Relaxed surfaces of ThOBr (P4/nmm)

Miller indices refer to the conventional cell with roughly a = 4.0 Å, c = 8.0 Å. A slab's termination, or an adsorbate's site, needn't be the most stable one. Unless it was free, the lattice is the bulk crystal's, which may come from another functional.

A (001) slab (4 Br, 4 O and 4 Th atoms, net moment 2.9 μB), relaxed in r2SCAN+rVV10:
12
Lattice="3.8847 0 0 0 3.8847 0 0 0 29.9676" pbc="T T F"
Br 2.914 2.914 7.812
Th 0.971 0.971 9.392
O 2.914 0.971 10.765
O 0.971 2.914 10.765
Th 2.914 2.914 12.187
Br 0.971 0.971 13.735
Br 2.914 2.914 16.232
Th 0.971 0.971 17.781
O 2.914 0.971 19.203
O 0.971 2.914 19.203
Th 2.914 2.914 20.575
Br 0.971 0.971 22.156
